Relaxed structures: amorphous In73Si12Ga10Hf5 oxide

A learned potential made each cell by melting and quenching, and DFT then relaxed it at 0 K.

A cell of the glass, with its volume free (Ga4Hf2In28O62Si5), relaxed in r2SCAN+rVV10:
101
Lattice="11.0952 0 0 0 11.0952 0 0 0 11.0952" pbc="T T T"
O 6.159 1.977 0.121
O 8.859 3.074 0.062
O 7.47 5.184 0.195
O 9.237 11.066 0.373
O 3.635 9.679 0.579
O 6.317 10.736 0.825
In 8.003 9.403 0.883
In 0.853 5.203 0.963
O 1.884 0.739 1.125
Si 8.544 4.308 1.104
O 9.9 8.522 1.078
In 3.232 2.494 1.225
O 4.673 4.288 1.199
O 6.413 7.941 1.187
In 11.093 10.61 1.312
Si 6.095 1.116 1.506
O 9.834 5.178 1.543
In 6.264 5.792 1.845
O 4.592 1.228 2.1
O 1.816 3.655 2.178
In 3.067 10.533 2.325
O 7.579 4.034 2.398
O 0.802 6.544 2.546
O 7.273 1.327 2.607
In 9.8 7.127 2.614
O 1.119 9.783 2.943
O 10.201 0.492 3.096
O 4.872 6.684 3.076
O 7.897 9.597 3.064
O 7.798 6.77 3.276
In 6.09 8.504 3.264
Ga 8.451 0.155 3.563
O 4.537 9.857 3.64
O 2.378 0.911 3.919
In 1.824 2.925 4.128
In 7.419 2.88 4.131
Ga 0.917 6.266 4.32
O 5.463 2.742 4.483
Hf 0.524 10.967 4.468
O 10.451 7.209 4.717
In 4.291 6.154 4.929
O 0.682 4.483 4.952
O 8.114 1.106 5.137
O 8.591 4.234 5.164
In 3.738 10.849 5.223
In 7.824 6.216 5.285
O 6.071 7.914 5.307
O 3.37 3.964 5.353
O 2.347 6.636 5.432
O 0.468 1.815 5.481
O 10.124 10.241 5.676
Si 4.604 2.923 5.792
O 5.956 5.332 5.818
O 1.819 10.018 5.758
In 10.17 3.419 6.116
O 3.901 1.492 6.239
In 10.45 8.346 6.5
Si 5.841 8.694 6.71
O 4.404 9.42 6.654
In 1.898 4.923 6.829
O 8.661 7.248 6.865
In 8.604 0.163 6.964
O 7.059 9.727 7.05
O 5.204 3.247 7.282
O 10.92 4.88 7.437
In 0.778 1.271 7.577
O 9.821 1.812 7.561
In 2.477 9.206 7.554
O 3.485 5.841 7.846
O 2.038 3.063 7.917
In 5.649 5.316 7.887
O 6.052 7.555 7.918
O 0.801 7.975 7.99
O 2.343 0.13 8.212
O 9.43 9.678 8.287
In 3.964 1.862 8.383
O 7.749 4.618 8.468
Hf 7.99 8.31 8.5
O 7.66 1.192 9.062
In 9.696 5.197 9.075
O 4.756 0.201 9.314
O 3.432 8.633 9.277
In 2.596 6.761 9.5
O 9.216 7.151 9.613
O 0.438 1.609 9.675
Ga 1.477 3.193 9.744
O 5.137 4.203 9.651
In 7.05 3.336 9.946
O 6.928 9.349 9.939
Ga 6.408 0.193 10.037
In 9.563 1.368 10.023
In 10.874 8.34 10.075
O 3.016 2.137 10.264
O 0.079 4.293 10.272
In 2.607 10.937 10.333
O 0.72 10.037 10.515
O 2.652 4.679 10.597
O 4.473 6.492 10.722
In 5.037 8.553 10.747
O 1.031 6.87 10.758
Si 4.272 4.887 10.855

A cell of the glass, with its volume free (Ga4Hf2In28O60Si4), relaxed in r2SCAN+rVV10:
98
Lattice="10.7748 0 0 0 10.7748 0 0 0 10.7748" pbc="T T T"
In 0.829 1.683 0.169
O 7.774 3.561 0.2
O 1.364 5.959 0.307
O 9.182 9.101 0.534
O 2.712 0.881 0.552
O 4.133 8.839 0.754
O 9.627 1.667 0.905
O 4.863 2.497 1.022
In 5.756 4.429 0.966
O 3.734 5.252 1.323
In 7.943 7.547 1.502
O 6.129 6.475 1.648
In 8.939 10.672 1.842
In 5.761 0.254 1.897
O 1.648 9.323 1.917
O 1.528 2.759 1.96
In 1.403 4.857 2.049
Ga 3.347 2.41 2.098
Hf 8.605 3.124 2.123
O 9.921 4.687 2.185
In 4.231 7.236 2.184
O 7.023 9.345 2.272
O 7.475 1.283 2.569
O 10.434 7.53 2.558
O 6.942 4.048 2.694
Si 1.118 8.105 2.87
O 2.151 6.812 2.956
O 4.162 0.966 3.099
O 3.5 3.665 3.552
O 8.011 6.966 3.599
O 4.3 8.809 3.63
O 9.54 2.388 3.78
O 9.283 10.068 3.75
In 2.832 10.27 3.762
In 9.896 5.971 3.887
In 6.521 5.529 4.034
O 4.625 6.261 4.186
O 0.955 4.633 4.254
O 1.298 8.94 4.298
In 7.339 8.905 4.319
In 0.583 2.542 4.701
In 8.374 0.941 4.844
In 2.849 5.337 4.897
O 6.294 0.075 5.038
O 2.233 1.194 5.04
In 4.181 2.444 5.006
O 5.93 3.7 5.273
Ga 4.417 7.915 5.309
O 8.323 4.762 5.394
O 10.488 7.002 5.631
In 10.452 9.293 5.557
O 6.211 7.893 5.787
O 10.338 0.781 5.86
O 8.468 9.554 6.013
O 4.023 9.725 6.087
Si 7.3 3.71 6.167
O 3.06 6.98 6.192
Si 5.336 10.703 6.345
O 7.875 2.231 6.422
O 3.264 3.902 6.535
O 4.524 1.318 6.69
O 10.735 3.424 6.663
In 9.837 5.454 6.896
In 2.464 0.204 7.128
O 1.092 9.437 7.099
Ga 10.264 1.698 7.424
O 6.8 4.478 7.538
In 7.513 8.551 7.489
O 8.41 6.756 7.703
In 1.704 7.589 7.671
O 6.12 10.231 7.709
In 4.861 3.817 7.998
O 1.263 1.57 8.15
In 1.579 3.677 8.083
O 0.905 5.709 8.124
O 9.075 1.733 8.814
O 9.13 4.727 8.822
O 5.787 2.215 8.914
O 8.725 9.847 8.866
In 7.269 0.749 8.997
O 3.453 10.43 9.01
Hf 7.318 5.844 9.139
O 6.409 7.694 9.082
O 3.08 7.67 9.294
O 10.731 8.03 9.342
O 3.216 3.658 9.37
In 4.954 8.982 9.607
O 5.399 5.197 9.701
Ga 9.213 3.209 9.89
Si 9.933 9.354 9.856
In 4.246 1.451 10.015
O 0.3 3.447 9.992
In 10.451 6.036 10
In 3.252 5.73 10.143
O 0.38 10.426 10.183
O 5.962 0.001 10.55
O 8.5 6.38 10.702
In 2.272 9.534 10.701

A cell of the glass, with its volume free (Ga4Hf2In28O62Si5), relaxed in r2SCAN+rVV10:
101
Lattice="10.9025 0 0 0 10.9025 0 0 0 10.9025" pbc="T T T"
O 2.864 5.798 0.018
O 5.808 5.97 0.082
In 0.631 1.655 0.568
O 8.512 5.893 0.604
O 4.484 10.78 0.644
Ga 1.344 4.907 0.692
In 2.629 9.89 0.722
Hf 6.291 9.878 0.739
In 3.718 1.837 0.809
O 0.207 6.8 0.786
O 8.031 8.627 0.979
In 8.11 1.675 1.233
O 2.039 3.231 1.215
O 10.503 4.384 1.363
Si 9.892 5.879 1.429
In 4.156 6.769 1.367
In 6.772 4.637 1.519
O 9.945 0.86 1.761
O 0.171 9.369 1.792
O 2.03 0.604 1.88
O 5.44 8.36 1.88
O 6.917 0.205 2.216
O 2.871 8.343 2.214
O 4.803 5.127 2.543
O 7.242 2.948 2.671
In 0.965 7.589 2.726
O 4.171 2.187 2.824
O 1.952 5.642 2.826
Si 10.339 10.491 2.759
O 9.784 6.616 2.915
In 7.938 7.973 2.911
In 3.071 3.876 3.161
O 7.346 5.819 3.326
O 9.142 9.675 3.548
In 6.044 1.475 3.631
In 4.406 8.895 3.738
O 0.251 0.211 4.017
In 2.424 0.675 3.956
O 4.542 10.894 4.244
O 6.431 8.217 4.307
In 5.525 5.812 4.456
In 9.04 5.33 4.644
O 3.876 7.184 4.836
O 2.129 2.517 4.902
O 0.063 4.602 4.86
O 0.938 7.594 4.857
O 2.402 9.744 4.945
O 3.719 4.647 5.135
In 1.842 5.746 5.164
O 7.234 0.459 5.287
O 9.378 1.839 5.453
In 9.306 10.598 5.498
O 5.661 2.368 5.584
In 0.249 2.711 5.794
O 7.674 4.189 5.792
O 8.721 7.033 5.789
Si 1.393 8.868 5.843
Ga 7.054 8.08 6.028
In 5.22 0.155 6.285
Hf 7.639 2.178 6.431
O 10.874 9.422 6.421
O 6.104 6.41 6.476
In 3.982 3.158 6.556
O 5.551 9.1 6.808
O 8.189 9.309 6.825
In 4.242 7.548 6.899
O 2.271 8.327 7.112
O 3.575 1.149 7.159
O 1.75 5.607 7.325
Ga 7.022 4.969 7.412
In 9.659 7.838 7.469
O 10.687 3.812 7.564
O 0.628 1.19 7.728
O 8.993 0.748 7.922
O 6.383 0.999 7.853
O 5.368 4.097 7.974
O 2.455 3.344 8.235
O 7.876 3.275 8.183
Si 1.146 4.377 8.215
Ga 2.316 1.41 8.436
O 8.096 5.882 8.664
O 4.002 6.752 8.736
In 7.48 10.214 8.655
Si 10.309 0.978 8.835
O 10.886 7.216 8.93
In 2.004 7.193 8.989
O 8.806 8.654 9.313
In 6.471 2.348 9.478
In 9.296 4.208 9.522
In 4.434 4.951 9.665
O 0.674 4.702 9.751
O 6.168 8.962 9.804
O 10.219 2.281 9.897
O 10.664 10.776 9.968
O 2.332 1.084 10.215
In 7.406 7.263 10.207
O 1.756 8.766 10.273
O 7.235 0.576 10.479
In 10.532 8.731 10.522
O 4.898 3.115 10.606
O 7.776 3.386 10.898

A cell of the glass, with its volume free (Ga3Hf2In29O62Si5), relaxed in r2SCAN+rVV10:
101
Lattice="10.9659 0 0 0 10.9659 0 0 0 10.9659" pbc="T T T"
In 10.77 4.49 0.05
In 3.129 6.87 0.024
O 1.21 2.577 0.087
O 1.904 5.041 0.13
O 8.205 6.43 0.091
Si 9.615 7.114 0.327
Si 5.922 8.833 0.312
Ga 8.719 10.345 0.287
O 9.787 8.748 0.413
O 4.451 9.34 0.724
O 10.048 0.756 0.913
O 3.686 3.109 0.961
Hf 6.408 6.028 1.023
O 6.59 1.99 1.359
In 8.626 2.303 1.43
O 4.406 6.102 1.451
O 10.347 6.344 1.565
O 6.589 8.141 1.663
O 2.088 7.797 1.787
O 2.036 10.901 1.794
O 10.336 3.429 1.934
O 7.951 10.659 1.989
In 0.699 1.466 2.243
O 7.008 4.718 2.375
In 0.284 7.783 2.807
In 3.114 6.275 3.065
In 6.428 1.075 3.195
O 1.67 3.062 3.224
In 2.867 9.671 3.206
Ga 9.055 10.31 3.429
O 4.906 10.611 3.387
O 8.081 2.657 3.637
O 9.433 8.498 3.561
In 5.895 8.807 3.55
In 10.95 4.283 3.725
O 10.453 0.523 3.783
Si 7.666 4.257 3.775
O 3.996 8 3.811
O 1.092 6.069 3.914
O 9.023 5.151 3.99
O 6.706 7.101 4.33
In 3.215 2.931 4.509
O 3.862 4.953 4.456
O 1.251 8.814 4.505
O 7.75 0.061 4.591
O 2.497 0.43 4.67
O 5.131 2.047 4.68
In 8.64 7.024 4.844
O 6.719 4.463 5.069
In 9.195 1.502 5.36
O 10.579 3.077 5.386
In 5.276 6.119 5.53
In 4.384 0.15 5.584
O 5.541 9.384 5.703
In 1.269 7.046 5.837
In 1.087 10.408 5.976
O 10.117 6.783 6.152
In 6.087 2.932 6.436
O 3.476 7.096 6.437
O 10.093 10.836 6.533
O 2.755 3.029 6.586
O 8.03 2.34 6.903
In 0.594 3.461 7.116
O 6.497 7.378 7.103
Si 6.163 8.957 7.124
O 5.223 4.718 7.244
O 1.314 5.436 7.172
O 2.915 10.44 7.184
O 5.038 1.265 7.282
O 1.221 8.529 7.414
O 7.291 10.057 7.55
In 3.213 4.9 7.737
Hf 3.215 8.398 7.947
Ga 9.097 10.082 7.881
O 0.893 1.677 8.116
In 9.72 6.262 8.112
In 3.012 1.482 8.171
O 7.883 5.315 8.221
O 5.042 9.275 8.29
O 9.528 8.405 8.465
In 8.313 3.362 8.731
O 10.352 4.26 8.65
In 6.047 6.071 8.8
In 6.04 0.265 8.97
O 3.824 6.511 8.972
O 6.654 2.2 9.345
O 3.133 3.434 9.34
O 9.123 0.084 9.478
In 0.349 8.779 9.465
O 4.139 0.821 9.898
In 10.8 1.343 9.908
O 2.439 8.481 9.876
O 1.065 10.637 9.94
O 10.653 6.649 10.054
O 5.817 7.474 10.389
O 9.286 2.996 10.53
O 6.02 4.761 10.496
O 6.875 9.969 10.569
In 5.373 2.777 10.848
Si 2.543 3.524 10.887
In 2.882 10.452 10.931

A cell of the glass, with its volume free (Ga4Hf2In28O60Si4), relaxed in r2SCAN+rVV10:
98
Lattice="10.8578 0 0 0 10.8578 0 0 0 10.8578" pbc="T T T"
In 10.177 5.624 0.48
In 8.467 8.504 0.55
O 4.131 3.253 0.724
Si 4.46 6.975 0.781
O 8.849 4.009 0.999
O 4.613 8.563 1.129
Hf 3.517 10.378 1.12
O 9.435 0.899 1.301
O 2.265 1.075 1.286
O 1.486 9.297 1.362
O 5.821 6.411 1.501
O 8.587 6.689 1.595
O 3.131 6.57 1.663
O 0.95 3.229 1.791
O 7.158 9.498 1.781
In 7.294 5.032 1.911
Si 4.616 2.775 2.208
O 0.296 5.973 2.248
In 9.815 2.722 2.251
In 2.078 4.915 2.271
O 9.844 9.099 2.306
O 4.708 1.152 2.5
O 6.06 3.428 2.581
Si 0.521 9.52 2.658
In 8.376 10.728 2.926
In 6.167 8.181 2.985
O 3.415 3.389 3.147
In 1.858 1.861 3.277
O 3.507 9.752 3.28
O 0.732 0.073 3.483
In 9.789 6.898 3.483
In 2.933 7.642 3.579
O 8.488 1.921 3.665
O 0.953 8.438 3.842
O 8.108 4.953 3.896
O 2.32 5.693 4.228
O 4.893 7.075 4.234
O 7.975 7.67 4.255
O 6.492 9.949 4.272
Hf 4.864 0.2 4.409
O 0.206 2.873 4.375
In 7.049 3.188 4.547
O 9.197 10.495 4.877
O 2.896 1.161 5.011
In 2.14 10.049 5.149
O 5.812 1.683 5.337
O 10.572 6.247 5.344
In 9.784 1.524 5.445
In 4.056 5.337 5.373
In 0.89 4.545 5.482
In 7.203 6.141 5.48
O 5.889 4.543 5.656
O 2.691 8.018 5.82
In 7.971 9.121 5.821
O 2.802 3.842 6.031
O 4.245 10.041 6.022
O 8.226 2.708 6.43
In 0.67 7.694 6.595
O 6.296 7.757 6.624
Ga 4.469 8.306 6.705
O 0.789 9.879 6.697
In 3.171 2.169 7.012
O 9.497 8.168 7.02
In 6.773 1.295 7.182
O 0.113 1.525 7.151
O 7.756 5.673 7.447
O 4.109 6.335 7.361
O 7.449 10.283 7.419
O 0.862 4.861 7.575
Si 0.756 0.201 7.83
O 4.862 1.388 8.02
O 2.354 0.566 8.115
In 7.98 3.813 8.344
In 9.097 6.929 8.541
O 1.448 7.429 8.549
O 4.99 9.174 8.483
In 5.85 6.263 8.57
In 2.601 5.649 8.822
Ga 6.83 9.336 8.879
O 3.051 3.316 9.022
Ga 0.197 3.987 9.004
Ga 3.945 10.646 8.969
O 7.68 1.914 9.101
O 6.136 4.283 9.236
O 0.03 10.495 9.183
O 9.478 4.963 9.336
O 7.256 7.581 9.495
O 0.053 2.367 9.828
In 5.034 2.63 9.79
In 9.284 0.901 10.08
O 4.256 6.454 10.11
In 1.016 8.783 10.105
O 8.07 10.045 10.061
O 2.835 9.712 10.168
O 10.117 7.608 10.341
O 1.238 4.865 10.404
O 4.618 0.629 10.54
In 1.965 2.627 10.801

A cell of the glass, with its volume free (Ga4Hf2In28O62Si5), relaxed in r2SCAN+rVV10:
101
Lattice="11.0043 0 0 0 11.0043 0 0 0 11.0043" pbc="T T T"
In 3.447 8.28 0.062
O 5.568 8.442 0.242
O 7.585 10.423 0.154
O 6.319 5.534 0.346
O 2.856 6.215 0.442
O 9.671 1.184 0.539
In 5.468 3.581 0.468
In 9.129 7.456 0.582
O 1.423 8.846 0.582
Ga 9.357 10.429 0.833
Hf 5.59 10.481 0.76
O 7.387 2.963 1.264
In 10.895 4.854 1.432
Ga 6.124 7.039 1.388
In 1.958 10.773 1.389
O 3.822 9.779 1.669
O 3.921 3.759 1.795
O 10.291 6.678 2.081
O 7.662 7.791 2.073
Hf 3.153 5.529 2.299
O 9.912 9.51 2.308
O 6.028 0.073 2.544
O 4.662 6.961 2.518
O 1.89 1.431 2.588
Si 7.943 3.491 2.714
O 9.531 3.848 2.659
O 1.351 4.476 2.789
In 0.513 8.1 2.919
O 7.057 4.705 3.258
O 1.696 9.733 3.366
O 2.231 7.019 3.515
In 3.628 8.651 3.467
In 3.167 2.717 3.583
In 8.635 8.647 3.743
O 7.822 2.141 3.792
Ga 6.114 1.132 3.976
O 10.347 1.591 4.033
O 5.147 2.625 4.043
O 3.696 4.791 4.248
In 1.228 0.572 4.414
In 10.899 3.73 4.377
O 8.267 10.7 4.453
Si 8.931 1.177 4.627
In 5.743 4.556 4.822
O 10.361 7.787 4.811
O 3.279 0.571 4.994
O 1.59 2.653 5.135
O 4.672 9.239 5.06
O 7.475 8.252 5.342
In 2.638 5.975 5.541
O 5.796 0.415 5.717
O 9.273 4.206 5.667
O 5.444 6.474 5.754
O 0.118 10.597 5.798
Si 4.305 10.648 5.778
O 0.749 5.125 5.882
O 8.767 1.418 6.245
O 2.533 7.867 6.263
Si 6.699 7.278 6.388
In 0.587 8.709 6.419
In 7.357 10.228 6.441
O 6.405 3.555 6.521
In 9.833 6.071 6.52
In 1.58 3.49 7.094
O 3.323 4.618 7.174
O 7.729 6.277 7.165
O 3.864 10.222 7.312
In 8.338 3.28 7.36
In 10.283 0.373 7.544
O 6.244 8.482 7.473
In 4.119 8.114 7.631
O 9.015 9.706 7.571
O 10.877 7.357 7.789
In 4.984 3.508 7.974
O 4.061 1.641 8.148
O 0.928 1.782 8.093
O 0.866 9.997 8.346
O 9.644 4.781 8.358
O 6.859 0.025 8.477
In 2.474 0.282 8.723
O 4.929 6.409 8.658
O 9.293 1.801 8.874
O 1.242 4.706 8.908
Ga 5.235 0.568 9.047
O 7.055 3.588 9.182
O 2.644 7.754 9.179
In 6.826 5.772 9.264
In 7.863 9.271 9.266
In 3.121 5.582 9.408
Si 10.76 5.02 9.478
In 0.562 8.309 9.607
O 4.226 3.89 9.854
O 7.957 7.331 9.913
In 0.058 1.917 10.145
O 4.152 10.405 10.062
O 10.748 6.357 10.42
In 7.872 1.81 10.462
O 9.799 9.189 10.484
O 1.693 0.825 10.623
O 5.774 1.397 10.743
O 10.543 3.86 10.677
